Relaxed structures from a DFT study of S substituting for Al at the Σ3 (112)[1-10] symmetric tilt grain boundary in L12 Al3Sc

They can include metastable forms and reference structures, such as a clean host or a free molecule. Learned potentials proposed many of the starting structures, and made any amorphous part.

A periodic cell (Al179SSc60), relaxed in r2SCAN with the first 40 atoms held:
240
Lattice="11.5587 7.0782 0 -11.5587 7.0782 0 0 0 25.6101" pbc="T T T"
Sc 0 2.244 0.125
Sc 0 9.322 0.125
Al -7.167 4.613 0.354
Al -4.392 4.613 0.354
Al 4.392 4.613 0.354
Al 7.167 4.613 0.354
Al -1.486 4.699 0.416
Al 1.485 4.699 0.416
Al -1.486 11.777 0.416
Al 1.485 11.777 0.416
Sc -2.957 2.21 0.86
Sc 2.957 2.21 0.86
Al -5.78 9.195 0.866
Al 5.779 9.195 0.866
Sc -2.957 9.288 0.86
Sc 2.957 9.288 0.86
Al -10.169 7.025 1.826
Al -1.39 7.025 1.826
Al 1.39 7.025 1.826
Al 10.169 7.025 1.826
Al -7.186 6.944 1.862
Al -4.374 6.944 1.862
Al 4.373 6.943 1.862
Al 7.185 6.943 1.862
Al -5.78 4.835 23.697
Sc -2.883 4.805 23.654
Sc 2.883 4.805 23.654
Al 5.779 4.835 23.697
Sc -2.883 11.883 23.654
Sc 2.883 11.883 23.654
Al 0 4.733 23.753
Al 0 11.811 23.753
Al -9.997 7.127 24.718
Al -1.562 7.127 24.718
Al 1.562 7.127 24.718
Al 9.997 7.127 24.718
Al -7.208 7.172 24.718
Al -4.351 7.172 24.718
Al 4.351 7.172 24.718
Al 7.208 7.172 24.718
Al -2.901 4.578 2.745
Al 2.901 4.578 2.742
Al -2.899 11.657 2.743
Al 2.903 11.655 2.746
Sc -5.779 4.569 2.783
Sc -0.001 4.623 2.779
Sc 5.78 4.568 2.78
Sc 0.003 11.7 2.779
Al -1.426 2.227 3.407
Al 1.416 2.225 3.397
Al -1.416 9.303 3.397
Al 1.427 9.307 3.408
Al -7.224 9.283 3.462
Al -4.333 9.284 3.463
Al 4.339 9.285 3.47
Al 7.222 9.287 3.471
Al 0 6.992 4.349
Al 0.002 14.069 4.349
Sc -8.674 6.972 4.354
Al -5.779 6.965 4.357
Sc -2.883 6.973 4.356
Sc 2.883 6.977 4.357
Al 5.78 6.973 4.353
Sc 8.677 6.979 4.358
Al -7.219 4.629 5.239
Al -4.336 4.628 5.237
Al -1.443 4.634 5.224
Al 1.442 4.631 5.217
Al 4.337 4.63 5.223
Al 7.227 4.63 5.221
Al -1.44 11.709 5.216
Al 1.446 11.711 5.222
Al -2.881 2.269 5.99
Sc -0.002 2.268 5.973
Al 2.872 2.268 5.963
Sc -5.778 9.327 5.975
Al -2.869 9.345 5.964
Sc 0.002 9.346 5.974
Al 2.884 9.349 5.992
Sc 5.781 9.334 6.004
Al -10.104 6.987 6.873
Al -7.21 6.96 6.869
Al -4.346 6.961 6.87
Al -1.451 6.988 6.873
Al 1.432 6.98 6.865
Al 4.329 6.973 6.853
Al 7.233 6.974 6.853
Al 10.128 6.983 6.865
Al 0 4.626 7.747
Sc 2.89 4.632 7.748
Sc -2.887 11.71 7.748
Al 0.003 11.703 7.749
Sc -2.886 4.626 7.761
Al 5.781 4.608 7.757
Al -5.777 4.653 7.798
Sc 2.89 11.703 7.762
Al -7.279 9.332 8.349
Al -4.279 9.333 8.353
Al -1.42 2.254 8.482
Al 1.439 2.263 8.494
Al -1.436 9.34 8.494
Al 1.423 9.334 8.483
Al 4.332 9.331 8.477
Al 7.23 9.331 8.478
Sc 5.782 6.981 9.325
Al -8.638 6.962 9.39
Al -2.917 6.963 9.393
Sc -0.008 6.98 9.404
Al 2.89 6.987 9.362
Al 8.673 6.988 9.361
Sc 0.01 14.057 9.405
Sc -5.779 7.133 9.465
Al -7.192 4.668 10.444
Al -4.36 4.667 10.443
Al -1.48 4.691 10.367
Al 1.522 4.679 10.378
Al 4.356 4.737 10.383
Al 7.205 4.735 10.384
Al -1.517 11.755 10.376
Al 1.484 11.769 10.366
Sc 3.029 2.259 10.84
Sc -3.023 9.337 10.841
S -5.77 9.607 10.813
Sc -2.872 2.279 10.853
Al 0.041 2.342 10.947
Al 5.782 9.35 10.896
Al -0.038 9.418 10.947
Sc 2.878 9.358 10.854
Al -9.986 7.016 11.913
Al -1.567 7.014 11.914
Al 1.561 7.018 11.909
Al 4.363 6.982 11.91
Al 7.2 6.979 11.908
Al 9.999 7.016 11.909
Al -7.201 6.884 12.015
Al -4.354 6.881 12.012
Sc 0.014 4.81 12.918
Sc -0.007 11.888 12.919
Al -1.463 2.354 13.214
Al 1.516 2.357 13.203
Al -1.51 9.435 13.202
Al 1.47 9.433 13.217
Al -7.147 9.465 13.194
Al -4.41 9.469 13.191
Al 4.391 9.521 13.162
Al 7.174 9.52 13.162
Sc 2.972 4.827 13.648
Sc -2.969 11.905 13.647
Sc -2.944 4.834 13.686
Al -5.777 4.937 13.728
Al 5.782 4.909 13.653
Sc 2.947 11.911 13.685
Al -10.167 7.111 14.627
Al -1.385 7.112 14.627
Al 1.395 7.106 14.623
Al 10.168 7.108 14.623
Al -7.187 7.17 14.715
Al -4.367 7.171 14.711
Al 4.372 7.188 14.654
Al 7.189 7.186 14.653
Al -2.893 2.484 15.547
Al 2.895 9.562 15.55
Sc 0.006 2.444 15.577
Al 2.902 2.483 15.558
Sc -0.004 9.522 15.577
Sc -5.777 9.564 15.595
Al -2.9 9.563 15.557
Sc 5.781 9.579 15.579
Al -1.414 4.838 16.223
Al 1.431 4.838 16.212
Al -1.428 11.916 16.213
Al 1.418 11.917 16.223
Al -7.23 4.849 16.302
Al -4.327 4.852 16.301
Al 4.338 4.852 16.27
Al 7.223 4.853 16.27
Al -0.004 0.081 17.156
Sc -8.681 7.17 17.18
Al -5.778 7.174 17.186
Sc -2.875 7.172 17.178
Al 0.005 7.159 17.155
Sc 2.887 7.172 17.157
Al 5.78 7.177 17.152
Sc 8.672 7.174 17.156
Al -1.444 2.444 18.024
Al 1.442 2.443 18.027
Al -7.229 9.529 18.04
Al -4.33 9.53 18.041
Al -1.442 9.523 18.026
Al 1.444 9.521 18.025
Al 4.332 9.53 18.031
Al 7.227 9.53 18.032
Sc -5.779 4.826 18.821
Al -2.878 4.812 18.802
Sc 0.003 4.809 18.783
Al 2.882 4.813 18.791
Sc 5.78 4.828 18.801
Al -2.881 11.891 18.792
Sc -0.001 11.887 18.784
Al 2.879 11.89 18.802
Al -10.122 7.18 19.68
Al -7.232 7.192 19.675
Al -4.325 7.193 19.674
Al -1.436 7.182 19.678
Al 1.441 7.18 19.672
Al 4.326 7.192 19.662
Al 7.233 7.193 19.662
Al 10.118 7.181 19.672
Sc -2.894 2.462 20.569
Al 0 2.453 20.554
Sc 2.891 2.462 20.57
Sc -2.892 9.541 20.57
Al 0 9.531 20.553
Sc 2.893 9.54 20.569
Al -5.779 9.557 20.557
Al 5.778 9.556 20.556
Al -7.229 4.85 21.284
Al -1.43 4.827 21.287
Al 1.434 4.83 21.284
Al -4.328 4.851 21.282
Al 4.33 4.852 21.278
Al 7.23 4.853 21.276
Al -1.434 11.907 21.285
Al 1.43 11.906 21.286
Sc -5.779 7.204 22.145
Sc 5.78 7.203 22.138
Sc -0.001 0.094 22.212
Al -8.656 7.201 22.193
Al -2.902 7.201 22.192
Sc 0.001 7.173 22.212
Al 2.903 7.199 22.189
Al 8.655 7.199 22.189
Al -1.495 2.381 23.179
Al 1.492 2.382 23.179
Al -1.494 9.461 23.179
Al 1.494 9.46 23.179
Al -7.201 9.494 23.291
Al -4.36 9.496 23.289
Al 4.359 9.493 23.284
Al 7.198 9.493 23.286

A slab (Al179SSc60, net moment 0.8 μB), relaxed in r2SCAN with the first 40 atoms held:
240
Lattice="11.5587 7.0782 0 -11.5587 7.0782 0 0 0 37.88" pbc="T T F"
Sc -2.837 4.815 17.928
Sc 2.929 4.818 17.918
Sc -2.837 11.892 17.928
Sc 2.929 11.896 17.918
Al -5.735 4.847 17.97
Al 0.047 4.75 18.023
Al 5.824 4.847 17.97
Al 0.047 11.828 18.023
Al -9.948 7.14 18.99
Al -1.516 7.138 18.99
Al 1.611 7.14 18.99
Al 10.043 7.139 18.99
Al -7.164 7.185 18.992
Al -4.304 7.18 18.992
Al 4.395 7.185 18.992
Al 7.255 7.18 18.992
Sc 0.047 2.251 20.009
Sc 0.047 9.329 20.009
Al -7.126 4.617 20.231
Al -4.346 4.615 20.234
Al 4.433 4.617 20.231
Al 7.213 4.615 20.234
Al -1.445 4.704 20.295
Al 1.534 4.707 20.292
Al -1.445 11.782 20.295
Al 1.534 11.785 20.292
Sc -2.911 2.212 20.728
Sc 2.998 2.212 20.741
Al -5.736 9.197 20.747
Al 5.823 9.198 20.747
Sc -2.911 9.29 20.728
Sc 2.998 9.29 20.741
Al -7.139 6.947 21.748
Al 4.42 6.946 21.748
Al -10.132 7.026 21.709
Al -1.352 7.026 21.714
Al 1.427 7.026 21.709
Al 10.207 7.026 21.714
Al -4.331 6.947 21.751
Al 7.228 6.947 21.751
Al -2.559 7.115 6.483
Al 8.999 7.116 6.483
Al 0.109 0.631 6.584
Al 0.109 7.709 6.584
Al -5.493 7.109 6.699
Al 6.065 7.109 6.699
Al 1.717 2.568 7.122
Al 1.717 9.646 7.122
Al -1.658 2.515 7.182
Al -7.132 9.401 7.235
Al 4.427 9.4 7.236
Al -1.657 9.593 7.182
Al -4.277 9.436 7.282
Al 7.281 9.436 7.282
Sc -0.05 4.978 7.474
Sc -0.049 12.056 7.474
Al -5.761 4.74 7.982
Al 5.798 4.74 7.982
Sc 3.022 4.821 8.019
Sc 3.022 11.899 8.019
Sc -2.984 4.818 8.106
Sc -2.984 11.896 8.106
Al -10.012 7.203 8.793
Al 1.546 7.203 8.793
Al -7.165 7.206 8.935
Al -1.416 7.205 8.917
Al 4.394 7.207 8.935
Al 10.142 7.205 8.917
Al -4.237 7.226 9.044
Al 7.322 7.226 9.044
Sc 0.057 2.499 9.682
Al 2.95 2.456 9.706
Al 2.95 9.535 9.706
Sc 0.058 9.577 9.682
Al -2.844 2.46 9.78
Sc -5.725 9.547 9.846
Al -2.844 9.539 9.78
Sc 5.834 9.547 9.846
Al -1.358 4.87 10.49
Al 1.458 4.878 10.46
Al -1.358 11.949 10.49
Al 1.458 11.956 10.46
Al -7.194 4.843 10.57
Al -4.292 4.84 10.613
Al 4.364 4.843 10.57
Al 7.266 4.84 10.613
Al 0.062 0.14 11.379
Sc -8.629 7.207 11.429
Al 0.062 7.218 11.379
Sc 2.93 7.207 11.429
Al -5.74 7.196 11.454
Sc -2.832 7.194 11.476
Al 5.819 7.196 11.454
Sc 8.727 7.194 11.476
Al 1.485 2.497 12.231
Al 1.485 9.575 12.231
Al -1.378 2.488 12.254
Al -7.184 9.549 12.297
Al -4.283 9.548 12.312
Al 4.374 9.549 12.297
Al 7.276 9.549 12.312
Al -1.378 9.566 12.253
Sc -5.737 4.841 13.09
Al -2.827 4.826 13.088
Al 2.92 4.835 13.065
Sc 5.822 4.84 13.09
Sc 0.051 4.855 13.052
Al -2.827 11.904 13.088
Sc 0.05 11.933 13.052
Al 2.92 11.914 13.066
Al -10.071 7.218 13.929
Al -7.194 7.213 13.937
Al -1.384 7.216 13.943
Al 1.488 7.218 13.929
Al 4.364 7.213 13.937
Al 10.174 7.216 13.943
Al -4.278 7.213 13.951
Al 7.28 7.213 13.951
Sc -2.842 2.479 14.848
Al 0.047 2.481 14.798
Sc 2.936 2.484 14.834
Al -5.735 9.572 14.82
Sc -2.842 9.558 14.847
Al 0.047 9.559 14.799
Sc 2.936 9.562 14.834
Al 5.824 9.572 14.82
Al -7.185 4.87 15.547
Al 1.477 4.853 15.547
Al 4.373 4.87 15.548
Al 1.477 11.931 15.547
Al -1.383 4.849 15.555
Al -4.282 4.867 15.556
Al 7.277 4.866 15.556
Al -1.383 11.928 15.555
Sc -5.735 7.219 16.415
Sc 5.824 7.219 16.416
Sc 0.047 0.118 16.475
Al -8.611 7.219 16.455
Al -2.857 7.215 16.464
Sc 0.046 7.195 16.474
Al 2.947 7.218 16.454
Al 8.702 7.215 16.465
Al 1.543 9.474 17.45
Al -1.449 2.396 17.455
Al 1.545 2.396 17.452
Al -1.447 9.473 17.455
Al -7.156 9.507 17.561
Al -4.309 9.503 17.573
Al 4.402 9.506 17.561
Al 7.25 9.504 17.575
Al -2.86 4.576 22.623
Sc 0.042 4.612 22.642
Al 2.945 4.578 22.62
Al 2.943 11.648 22.624
Al -2.855 11.655 22.628
Sc -5.741 4.565 22.658
Sc 5.823 4.566 22.655
Sc 0.046 11.692 22.655
Al -1.385 2.219 23.284
Al 1.467 2.218 23.283
Al -1.377 9.298 23.289
Al 1.466 9.294 23.292
Al -7.175 9.282 23.351
Al -4.291 9.284 23.351
Al 4.385 9.278 23.363
Al 7.265 9.279 23.352
Sc -8.63 6.967 24.233
Al -5.731 6.971 24.235
Al 0.041 6.982 24.224
Al 5.827 6.968 24.244
Al 0.036 14.058 24.22
Sc -2.849 6.976 24.255
Sc 2.934 6.973 24.257
Sc 8.716 6.971 24.266
Al -7.173 4.609 25.115
Al -4.296 4.616 25.101
Al -1.401 4.611 25.077
Al 1.487 4.607 25.077
Al 4.39 4.618 25.103
Al 7.268 4.615 25.106
Al -1.395 11.688 25.097
Al 1.491 11.683 25.105
Sc 0.034 2.241 25.84
Al -2.841 2.24 25.896
Al 2.93 2.233 25.89
Sc -5.73 9.337 25.879
Al -2.842 9.325 25.891
Sc 0.049 9.316 25.878
Al 2.941 9.322 25.922
Sc 5.835 9.321 25.891
Al -10.11 6.959 26.726
Al -7.139 6.966 26.732
Al 1.462 6.957 26.731
Al -4.3 6.972 26.792
Al -1.418 6.974 26.762
Al 4.397 6.974 26.802
Al 7.267 6.966 26.812
Al 10.172 6.96 26.798
Sc -2.831 4.584 27.533
Sc 2.932 4.603 27.547
Al 0.037 4.581 27.606
Sc -2.837 11.651 27.55
Sc 2.937 11.69 27.607
Al -5.717 4.601 27.666
Al 5.832 4.611 27.698
Al 0.045 11.658 27.657
Al -1.36 2.238 28.434
Al 1.453 2.279 28.407
Al -7.158 9.348 28.406
Al 4.416 9.335 28.445
Al 7.279 9.341 28.449
Al -4.308 9.328 28.453
Al -1.372 9.324 28.451
Al 1.501 9.294 28.472
Al -8.623 7.098 28.969
Al 2.856 6.889 29.216
Al -2.869 6.885 29.312
Al 8.766 6.867 29.345
Sc 0.011 6.96 29.257
Sc -5.79 7.007 29.397
Sc 5.854 7.013 29.403
Sc 0.119 14.044 29.383
Al 1.464 4.567 30.112
Al -7.061 4.506 30.184
Al -4.23 4.615 30.161
Al -1.389 4.59 30.162
Al 4.312 4.577 30.234
Al 7.317 4.57 30.174
Al 1.401 11.531 30.187
Al -1.391 11.617 30.188
Sc 2.93 2.108 30.884
Sc -2.802 2.164 30.896
Al 0.055 2.427 30.903
Sc 3.04 9.125 30.945
Sc -2.846 9.21 30.904
Al 0.043 9.375 30.933
Al -5.74 9.538 30.94
Al 5.958 9.531 30.949
S 4.085 6.758 31.293
Al -8.637 6.234 31.386

A slab (Al179SSc60, net moment 0.9 μB), relaxed in r2SCAN with the first 40 atoms held:
240
Lattice="11.5587 7.0782 0 -11.5587 7.0782 0 0 0 37.88" pbc="T T F"
Sc -2.837 4.815 17.928
Sc 2.929 4.818 17.918
Sc -2.837 11.892 17.928
Sc 2.929 11.896 17.918
Al -5.735 4.847 17.97
Al 0.047 4.75 18.023
Al 5.824 4.847 17.97
Al 0.047 11.828 18.023
Al -9.948 7.14 18.99
Al -1.516 7.138 18.99
Al 1.611 7.14 18.99
Al 10.043 7.139 18.99
Al -7.164 7.185 18.992
Al -4.304 7.18 18.992
Al 4.395 7.185 18.992
Al 7.255 7.18 18.992
Sc 0.047 2.251 20.009
Sc 0.047 9.329 20.009
Al -7.126 4.617 20.231
Al -4.346 4.615 20.234
Al 4.433 4.617 20.231
Al 7.213 4.615 20.234
Al -1.445 4.704 20.295
Al 1.534 4.707 20.292
Al -1.445 11.782 20.295
Al 1.534 11.785 20.292
Sc -2.911 2.212 20.728
Sc 2.998 2.212 20.741
Al -5.736 9.197 20.747
Al 5.823 9.198 20.747
Sc -2.911 9.29 20.728
Sc 2.998 9.29 20.741
Al -7.139 6.947 21.748
Al 4.42 6.946 21.748
Al -10.132 7.026 21.709
Al -1.352 7.026 21.714
Al 1.427 7.026 21.709
Al 10.207 7.026 21.714
Al -4.331 6.947 21.751
Al 7.228 6.947 21.751
Al 9.004 7.144 6.476
Al -2.683 7.177 6.54
Al 0.131 0.583 6.572
S 1.726 6.83 6.669
Al -5.498 7.181 6.679
Al 6.023 7.174 6.725
Al 1.66 2.609 7.144
Al -1.575 2.55 7.166
Al 1.539 9.382 7.246
Al 4.423 9.412 7.215
Al -7.146 9.452 7.216
Al -1.53 9.481 7.231
Sc -0.077 5.162 7.325
Al -4.224 9.477 7.28
Al 7.334 9.457 7.273
Sc -0.048 11.987 7.506
Al -5.778 4.73 7.925
Al 5.807 4.76 7.966
Sc 3.005 4.917 7.97
Sc 2.98 11.795 7.988
Sc -2.969 4.825 8.097
Sc -2.956 11.905 8.096
Al -10 7.196 8.773
Al -7.171 7.179 8.872
Al -1.428 7.22 8.949
Al 10.169 7.217 8.912
Al -4.229 7.228 9.026
Al 1.383 7.224 8.979
Al 4.457 7.21 9.006
Al 7.35 7.237 9.037
Sc 0.071 2.52 9.684
Al 2.957 2.473 9.673
Al 2.938 9.498 9.723
Al -2.825 2.474 9.769
Sc -5.721 9.543 9.828
Al -2.841 9.546 9.78
Sc 0.035 9.583 9.776
Sc 5.849 9.552 9.839
Al 1.463 11.951 10.447
Al -7.196 4.831 10.544
Al -1.366 4.885 10.496
Al 1.461 4.883 10.464
Al -1.362 11.964 10.5
Al -4.297 4.841 10.599
Al 4.378 4.838 10.559
Al 7.271 4.846 10.601
Al 0.07 0.144 11.374
Sc -8.619 7.206 11.401
Al -5.745 7.193 11.438
Sc 2.93 7.19 11.432
Sc -2.853 7.198 11.492
Al 0.024 7.23 11.47
Al 5.832 7.199 11.46
Sc 8.737 7.202 11.476
Al 1.49 2.489 12.224
Al -1.375 2.49 12.252
Al 4.378 9.544 12.296
Al 7.28 9.549 12.309
Al -7.184 9.552 12.28
Al -4.291 9.554 12.309
Al -1.402 9.571 12.286
Al 1.494 9.565 12.257
Sc 0.053 11.93 13.048
Sc -5.74 4.839 13.081
Al -2.83 4.824 13.089
Sc 0.053 4.849 13.05
Al 2.926 4.832 13.064
Sc 5.824 4.843 13.09
Al -2.829 11.913 13.093
Al 2.925 11.913 13.058
Al -10.067 7.215 13.92
Al -7.198 7.213 13.927
Al 1.486 7.213 13.946
Al 4.369 7.212 13.937
Al 10.18 7.218 13.941
Al -4.285 7.211 13.952
Al -1.392 7.213 13.96
Al 7.287 7.213 13.953
Sc -2.842 2.479 14.846
Al 0.049 2.479 14.795
Sc 2.934 2.485 14.823
Al -5.739 9.572 14.814
Al 0.044 9.559 14.813
Sc 2.938 9.562 14.836
Al 5.825 9.573 14.82
Sc -2.85 9.56 14.855
Al -7.186 4.872 15.544
Al 1.476 4.85 15.549
Al 4.374 4.868 15.548
Al 1.479 11.932 15.545
Al -1.384 4.848 15.555
Al -4.284 4.865 15.555
Al 7.275 4.869 15.557
Al -1.384 11.932 15.555
Al -8.611 7.218 16.449
Sc -5.737 7.219 16.412
Sc 5.823 7.219 16.415
Sc 0.048 0.117 16.474
Al -2.861 7.216 16.471
Sc 0.046 7.194 16.485
Al 2.947 7.218 16.458
Al 8.703 7.215 16.465
Al 1.544 2.396 17.448
Al -1.45 2.394 17.457
Al -1.449 9.474 17.457
Al 1.544 9.474 17.453
Al -7.158 9.506 17.556
Al -4.313 9.504 17.572
Al 4.403 9.506 17.559
Al 7.249 9.504 17.573
Al -2.857 4.576 22.624
Al 2.944 4.574 22.623
Al -2.857 11.655 22.625
Al 2.944 11.652 22.623
Sc -5.739 4.564 22.656
Sc 0.046 4.616 22.651
Sc 5.82 4.563 22.656
Sc 0.046 11.694 22.652
Al -1.382 2.222 23.289
Al 1.465 2.22 23.291
Al -4.29 9.28 23.35
Al -1.382 9.3 23.289
Al 1.465 9.298 23.291
Al 7.269 9.28 23.349
Al -7.175 9.281 23.356
Al 4.384 9.281 23.355
Sc -8.63 6.974 24.237
Al -5.73 6.966 24.233
Al 0.036 6.984 24.223
Sc 2.929 6.974 24.237
Al 5.829 6.965 24.233
Al 0.036 14.063 24.223
Sc -2.843 6.971 24.262
Sc 8.715 6.971 24.262
Al -7.177 4.61 25.11
Al -4.293 4.611 25.101
Al -1.399 4.611 25.089
Al 1.488 4.612 25.101
Al 4.382 4.61 25.11
Al 7.265 4.611 25.101
Al -1.399 11.69 25.089
Al 1.488 11.69 25.1
Al -2.841 2.235 25.895
Sc 0.035 2.249 25.861
Al 2.933 2.243 25.914
Sc -5.722 9.32 25.879
Al -2.841 9.313 25.895
Sc 0.035 9.328 25.861
Al 2.933 9.321 25.914
Sc 5.836 9.32 25.879
Al -10.11 6.968 26.728
Al -7.14 6.963 26.731
Al 1.448 6.968 26.729
Al 4.419 6.963 26.731
Al -4.289 6.959 26.797
Al -1.398 6.962 26.791
Al 7.269 6.959 26.797
Al 10.16 6.962 26.791
Sc -2.843 4.563 27.541
Sc -2.843 11.641 27.541
Al -5.717 4.586 27.649
Al 0.029 4.588 27.639
Sc 2.933 4.627 27.608
Al 5.842 4.586 27.65
Al 0.029 11.666 27.639
Sc 2.933 11.706 27.608
Al -1.379 2.227 28.45
Al 1.449 2.273 28.44
Al -1.379 9.305 28.45
Al -7.139 9.352 28.442
Al 1.449 9.352 28.44
Al 4.42 9.352 28.442
Al -4.305 9.303 28.455
Al 7.253 9.302 28.455
Al -8.625 7.113 28.991
Al 2.934 7.113 28.991
Al -2.843 6.848 29.329
Al 8.715 6.848 29.329
Sc -5.774 6.954 29.366
Sc 0.089 6.952 29.364
Sc 5.785 6.954 29.366
Sc 0.089 14.031 29.363
Al -7.057 4.49 30.184
Al -4.26 4.541 30.177
Al -1.425 4.542 30.179
Al 1.366 4.492 30.178
Al 4.501 4.491 30.185
Al 7.298 4.541 30.177
Al -1.426 11.62 30.18
Al 1.366 11.57 30.177
Sc -2.84 2.107 30.911
Sc 2.938 2.115 30.922
Al 0.013 2.339 30.922
Sc -2.84 9.185 30.911
Sc 2.938 9.194 30.923
Al -5.701 9.417 30.928
Al 0.013 9.417 30.922
Al 5.858 9.417 30.928
Al -8.631 6.218 31.403
Al 2.927 6.22 31.404
